Relaxed structures from a DFT study of these cases:
- an inhibitor layer of p-toluidine (bound by toluidine + OH* → C7H8N* + H2O) on amorphous SiO2 with 4.1 OH per nm²
- a full inhibitor layer of p-toluidine (bound by toluidine + OH* → C7H8N* + H2O) on amorphous SiO2 with 4.1 OH per nm²

They can include metastable forms and reference structures, such as a clean host or a free molecule. Learned potentials proposed many of the starting structures, and made any amorphous part.

A slab (C28H40N4O56Si29), relaxed in r2SCAN+rVV10 with the first 34 atoms held:
157
Lattice="12.0481 0 0 -0.1842 12.0409 0 0 0 30" pbc="T T F"
H 6.495 8.504 6
H 1.397 2.37 6.221
H 5.891 4.253 6.189
H 11.44 11.547 6.236
O 0.269 11.591 6.618
O 0.771 2.226 6.933
O 8.161 3.645 7.092
H 10.633 4.226 7.212
Si 6.606 3.958 7.436
Si 6.571 8.685 7.449
Si 0.771 0.764 7.654
O 7.192 10.182 7.744
H 2.94 4.14 7.884
Si 9.444 3.98 8.027
O 5.941 2.668 8.148
O 7.549 7.546 8.092
O 5.076 8.57 8.086
O 2.237 0.405 8.21
O 6.488 5.182 8.481
O 9.145 0.083 8.704
O 11.695 0.874 8.784
O 9.067 5.368 8.81
O 3.884 10.753 8.875
O 9.703 2.679 8.951
Si 7.654 6.183 8.968
Si 7.948 10.878 9.001
Si 3.326 0.06 9.346
Si 10.2 1.178 9.301
Si 4.285 9.267 9.312
O 8.806 9.659 9.647
O 2.968 8.441 9.835
O 6.863 11.426 10.101
O 5.329 9.28 10.562
O 2.308 11.819 10.685
Si 3.01 4.297 9.331
O 3.023 5.892 9.459
O 4.473 1.161 9.661
Si 5.362 2.514 9.662
O 4.375 3.739 9.993
O 1.795 3.602 10.157
O 7.311 6.459 10.52
Si 2.862 7.02 10.574
O 6.545 2.629 10.775
O 10.342 1.105 10.909
Si 9.208 9.473 11.21
O 1.425 6.773 11.287
O 10.685 10.023 11.48
O 11.742 3.26 11.6
O 4.146 7.031 11.579
Si 1.314 3.314 11.68
O 9.013 7.965 11.731
Si 7.105 11.479 11.707
O 9.038 3.163 11.824
Si 4.97 8.404 11.923
Si 7.589 2.437 12
Si 10.455 2.351 11.952
Si 7.662 7.087 11.961
Si 2.014 0.288 12.134
O 7.932 0.861 12.056
O 8.189 10.361 12.096
O 1.987 1.924 12.221
O 0.322 11.834 12.348
O 6.414 7.986 12.511
O 1.737 4.566 12.654
O 5.876 11.259 12.735
Si 1.202 6.112 12.757
Si 11.421 10.62 12.79
O 3.972 9.248 12.87
O 7.952 5.959 13.062
O 2.762 11.609 13.244
O 11.735 6.088 13.342
O 0.241 9.368 13.328
O 10.732 1.815 13.45
O 6.997 2.768 13.473
O 1.941 7.196 13.728
O 10.358 11.265 13.855
Si 3.349 10.272 13.963
H 7.935 10.075 14.216
H 5.705 4.907 14.374
Si 1.138 8.485 14.354
Si 5.928 11.271 14.384
Si 10.22 0.703 14.509
H 1.039 1.438 14.598
Si 8.437 5.965 14.618
O 8.666 1.039 14.805
Si 7.28 1.875 14.821
O 9.722 6.956 14.778
O 6.118 0.76 14.902
O 8.905 4.444 14.913
Si 11.276 6.518 14.864
O 2.258 9.509 14.891
N 7.237 10.319 14.905
O 4.532 10.704 14.953
H 3.621 3.92 15.232
H 3.369 1.393 15.389
H 11.521 4.293 15.422
C 5.36 5.165 15.371
O 0.069 7.832 15.382
C 1.256 1.139 15.617
H 8.554 4.015 15.709
N 7.298 6.61 15.709
H 9.654 9.563 15.709
C 4.175 4.613 15.859
N 11.598 5.191 15.885
N 10.925 0.844 16.052
C 2.569 1.135 16.075
C 6.087 6.077 16.147
O 7.236 2.782 16.168
C 7.636 10.11 16.227
H 6.478 3.382 16.255
H 7.651 7.359 16.293
C 0.208 0.803 16.476
C 8.947 9.71 16.517
H 10.267 0.671 16.802
H 1.849 3.827 16.887
H 5.01 0.83 17.1
H 10.601 3.062 17.101
C 3.671 4.951 17.114
H 5.718 10.566 17.101
C 11.15 5.132 17.215
C 6.746 10.286 17.293
C 2.88 0.824 17.396
C 5.571 6.443 17.396
C 10.64 3.94 17.737
C 2.415 4.343 17.661
H 11.646 7.171 17.678
C 0.513 0.465 17.797
C 9.346 9.499 17.83
C 4.286 0.913 17.909
C 4.39 5.89 17.859
C 11.215 6.25 18.049
H 6.113 7.166 17.998
H 10.369 9.193 18.021
H 1.767 5.102 18.103
C 1.824 0.482 18.243
H 4.462 1.876 18.403
H 2.635 3.611 18.444
H 11.757 0.192 18.474
H 4.494 0.133 18.643
C 7.166 10.075 18.599
H 4.014 6.191 18.832
C 8.468 9.676 18.9
C 10.194 3.879 19.047
H 2.033 0.228 19.277
H 9.798 2.941 19.426
C 10.758 6.173 19.358
H 6.453 10.218 19.406
C 10.237 4.994 19.886
H 10.825 7.053 19.989
C 8.894 9.406 20.314
H 9.95 9.636 20.461
H 8.752 8.353 20.573
H 8.314 9.998 21.023
H 8.644 4.802 21.324
C 9.731 4.921 21.297
H 10.159 4.071 21.831
H 9.979 5.827 21.852
